Relaxed point defects in InZr3N2 (P63/mmc)

Each is one defect in a periodic cell, named by the atoms that it adds and removes. Nearby atoms may have rearranged, and its site needn't be the most stable one. Unless it was free, the lattice is the bulk crystal's, which may come from another functional.

One interstitial H atom (HIn8N16Zr24), relaxed in r2SCAN with the lattice free:
49
Lattice="3.2532 5.6348 0 3.2532 -5.6348 0 0 0 -20.4607" pbc="T T T"
N 1.629 0.935 -19.271
N 3.244 -1.889 -19.174
N 4.882 0.948 -19.174
N 3.266 3.746 -19.174
Zr 3.287 -3.779 -17.851
Zr 1.629 -0.906 -17.851
Zr 4.882 -0.943 -17.875
Zr 3.224 1.856 -17.851
H 1.629 0.935 -16.877
In 1.629 -2.822 -15.374
In 4.882 -2.75 -15.323
In 3.317 -0.04 -15.323
In 6.447 -0.04 -15.323
Zr 3.258 -3.762 -12.874
Zr 1.629 -0.94 -12.874
Zr 3.253 1.872 -12.874
Zr 4.882 -0.943 -12.823
N 1.629 0.935 -11.557
N 3.248 -1.887 -11.549
N 4.882 0.944 -11.549
N 3.263 3.748 -11.549
Zr 1.629 -2.822 -10.246
Zr 0.006 -0.002 -10.241
Zr 3.252 -0.002 -10.241
Zr 1.629 2.809 -10.241
N 3.253 -3.759 -8.935
N 1.629 -0.947 -8.935
N 4.882 -0.943 -8.934
N 3.258 1.876 -8.935
Zr 3.258 -1.881 -7.631
Zr 1.629 0.935 -7.63
Zr 4.882 0.932 -7.631
Zr 3.253 3.754 -7.631
In 1.629 -2.822 -5.142
In 0.002 -0.004 -5.139
In 3.256 -0.004 -5.139
In 1.629 2.813 -5.139
Zr 3.252 -1.884 -2.648
Zr 1.629 0.935 -2.642
Zr 4.882 0.939 -2.648
Zr 3.259 3.75 -2.648
N 3.257 -3.761 -1.346
N 1.629 -0.942 -1.346
N 4.882 -0.943 -1.342
N 3.254 1.873 -1.346
Zr 1.629 -2.822 -0.036
Zr 0.002 -0.004 -0.047
Zr 3.256 -0.004 -0.047
Zr 1.629 2.813 -0.047

O in place of one N atom (In18N35OZr54), relaxed in r2SCAN:
108
Lattice="-9.7733 0 0 4.8866 -8.4639 0 0 0 20.374" pbc="T T T"
Zr -3.258 -5.643 0.001
Zr 0 -5.643 0.002
Zr 3.258 -5.643 0.001
Zr -4.887 -2.822 0.002
Zr -1.629 -2.821 0.002
Zr 1.629 -2.821 0.002
Zr -6.516 0 0.002
Zr -3.257 0 0.002
Zr 0 0 0.001
N -3.258 -7.523 1.313
N 0 -7.523 1.313
N 3.258 -7.523 1.313
N -4.887 -4.702 1.313
N -1.629 -4.702 1.315
N 1.629 -4.702 1.315
N -6.516 -1.881 1.313
N -3.257 -1.881 1.313
N 0 -1.88 1.315
Zr -4.887 -6.583 2.602
Zr -1.629 -6.583 2.603
Zr 1.629 -6.583 2.603
Zr -6.515 -3.761 2.603
Zr -3.258 -3.761 2.603
Zr 0 -3.762 2.601
Zr -8.144 -0.94 2.603
Zr -4.887 -0.94 2.598
Zr -1.629 -0.94 2.603
In -4.887 -8.462 5.09
In -6.514 -5.643 5.09
In -3.259 -5.643 5.09
In 0 -5.641 5.093
In -4.887 -2.816 5.088
In -1.628 -2.822 5.093
In 1.628 -2.822 5.093
In -6.511 -0.003 5.088
In -3.263 -0.003 5.088
Zr -4.887 -6.583 7.585
Zr -1.63 -6.588 7.575
Zr 1.63 -6.588 7.575
Zr -6.511 -3.761 7.575
Zr -3.263 -3.761 7.575
Zr 0 -3.762 7.593
Zr -8.141 -0.937 7.575
Zr -4.887 -0.94 7.595
Zr -1.632 -0.937 7.575
N -3.26 -7.522 8.886
N 0 -7.525 8.87
N 3.26 -7.522 8.886
N -4.887 -4.705 8.886
N -1.632 -4.704 8.877
N 1.632 -4.704 8.877
N -6.514 -1.88 8.87
N -3.259 -1.88 8.87
N 0 -1.878 8.877
Zr -3.216 -5.618 10.137
Zr 3.216 -5.618 10.137
Zr 0 -0.048 10.137
Zr -1.634 -8.461 10.191
Zr 1.634 -8.461 10.191
Zr 0 -5.65 10.2
Zr -8.138 -2.818 10.2
Zr -4.887 -2.828 10.191
Zr -1.635 -2.818 10.2
O -4.887 -6.583 11.431
N -1.64 -6.58 11.492
N 1.64 -6.58 11.492
N -6.513 -3.772 11.492
N -3.261 -3.772 11.492
N 0 -3.762 11.5
N -8.152 -0.933 11.492
N -4.887 -0.94 11.503
N -1.621 -0.933 11.492
Zr -3.241 -7.533 12.826
Zr 0 -7.529 12.794
Zr 3.241 -7.533 12.826
Zr -4.887 -4.683 12.826
Zr -1.64 -4.709 12.787
Zr 1.64 -4.709 12.787
Zr -6.511 -1.878 12.794
Zr -3.262 -1.878 12.794
Zr 0 -1.868 12.787
In -3.257 -5.642 15.291
In 0 -5.641 15.283
In 3.257 -5.642 15.291
In -4.887 -2.823 15.287
In -1.627 -2.822 15.283
In 1.627 -2.822 15.283
In -6.517 0.001 15.287
In -3.256 0.001 15.287
In 0 0 15.291
Zr -3.257 -7.524 17.774
Zr 0 -7.522 17.775
Zr 3.257 -7.524 17.774
Zr -4.887 -4.702 17.774
Zr -1.628 -4.702 17.776
Zr 1.628 -4.702 17.776
Zr -6.517 -1.882 17.775
Zr -3.256 -1.882 17.775
Zr 0 -1.882 17.776
N -4.887 -6.583 19.065
N -1.629 -6.583 19.064
N 1.629 -6.583 19.064
N -6.515 -3.762 19.064
N -3.258 -3.762 19.064
N 0 -3.762 19.065
N -8.144 -0.94 19.064
N -4.887 -0.94 19.06
N -1.629 -0.94 19.064

One N vacancy (In18N35Zr54), relaxed in r2SCAN:
107
Lattice="-9.7733 0 0 4.8866 -8.4639 0 0 0 20.374" pbc="T T T"
Zr -3.257 -5.642 0.003
Zr 0 -5.643 0.005
Zr 3.257 -5.642 0.003
Zr -4.887 -2.822 0.004
Zr -1.629 -2.821 0.005
Zr 1.629 -2.821 0.005
Zr -6.516 0 0.004
Zr -3.258 0 0.004
Zr 0 -0.001 0.003
N -3.257 -7.524 1.315
N 0 -7.523 1.316
N 3.257 -7.524 1.315
N -4.887 -4.701 1.315
N -1.629 -4.702 1.316
N 1.629 -4.702 1.316
N -6.516 -1.881 1.316
N -3.257 -1.881 1.316
N 0 -1.88 1.316
Zr -4.887 -6.583 2.604
Zr -1.631 -6.583 2.609
Zr 1.631 -6.583 2.609
Zr -6.515 -3.764 2.609
Zr -3.258 -3.764 2.609
Zr 0 -3.762 2.607
Zr -8.146 -0.939 2.609
Zr -4.887 -0.94 2.604
Zr -1.627 -0.939 2.609
In -4.887 -8.458 5.101
In -6.51 -5.646 5.101
In -3.263 -5.646 5.101
In 0 -5.637 5.095
In -4.887 -2.814 5.096
In -1.624 -2.824 5.095
In 1.624 -2.824 5.095
In -6.51 -0.003 5.096
In -3.264 -0.003 5.096
Zr -4.887 -6.583 7.629
Zr -1.635 -6.581 7.585
Zr 1.635 -6.581 7.585
Zr -6.514 -3.768 7.585
Zr -3.259 -3.768 7.585
Zr 0 -3.762 7.591
Zr -8.149 -0.936 7.585
Zr -4.887 -0.94 7.607
Zr -1.624 -0.936 7.585
N -3.242 -7.533 8.865
N 0 -7.533 8.863
N 3.242 -7.533 8.865
N -4.887 -4.683 8.865
N -1.631 -4.704 8.859
N 1.631 -4.704 8.859
N -6.507 -1.876 8.863
N -3.266 -1.876 8.863
N 0 -1.878 8.859
Zr -3.21 -5.615 10.13
Zr 3.21 -5.615 10.13
Zr 0 -0.056 10.13
Zr -1.638 -8.459 10.197
Zr 1.638 -8.459 10.197
Zr 0 -5.657 10.203
Zr -8.132 -2.814 10.203
Zr -4.887 -2.832 10.197
Zr -1.641 -2.814 10.203
N -1.615 -6.591 11.502
N 1.615 -6.591 11.502
N 0 -3.762 11.522
N -6.516 -3.746 11.502
N -3.258 -3.746 11.502
N -8.131 -0.949 11.502
N -4.887 -0.94 11.497
N -1.643 -0.949 11.502
Zr -3.219 -7.546 12.792
Zr 0 -7.542 12.802
Zr 3.219 -7.546 12.792
Zr -4.887 -4.657 12.792
Zr -1.656 -4.718 12.76
Zr 1.656 -4.718 12.76
Zr -6.5 -1.872 12.802
Zr -3.274 -1.872 12.802
Zr 0 -1.849 12.76
In -4.887 -8.459 15.284
In -1.634 -8.461 15.292
In 1.634 -8.461 15.292
In -6.511 -5.645 15.284
In -3.262 -5.645 15.284
In 0 -5.637 15.274
In -4.887 -2.827 15.292
In -1.624 -2.824 15.274
In 1.624 -2.824 15.274
Zr -3.257 -7.524 17.776
Zr 0 -7.518 17.773
Zr 3.257 -7.524 17.776
Zr -4.887 -4.701 17.776
Zr -1.626 -4.701 17.776
Zr 1.626 -4.701 17.776
Zr -6.52 -1.883 17.773
Zr -3.253 -1.883 17.773
Zr 0 -1.884 17.776
N -4.887 -6.583 19.063
N -1.629 -6.583 19.066
N 1.629 -6.583 19.066
N -6.515 -3.762 19.066
N -3.258 -3.762 19.066
N 0 -3.762 19.068
N -8.144 -0.94 19.066
N -4.887 -0.94 19.062
N -1.629 -0.94 19.066
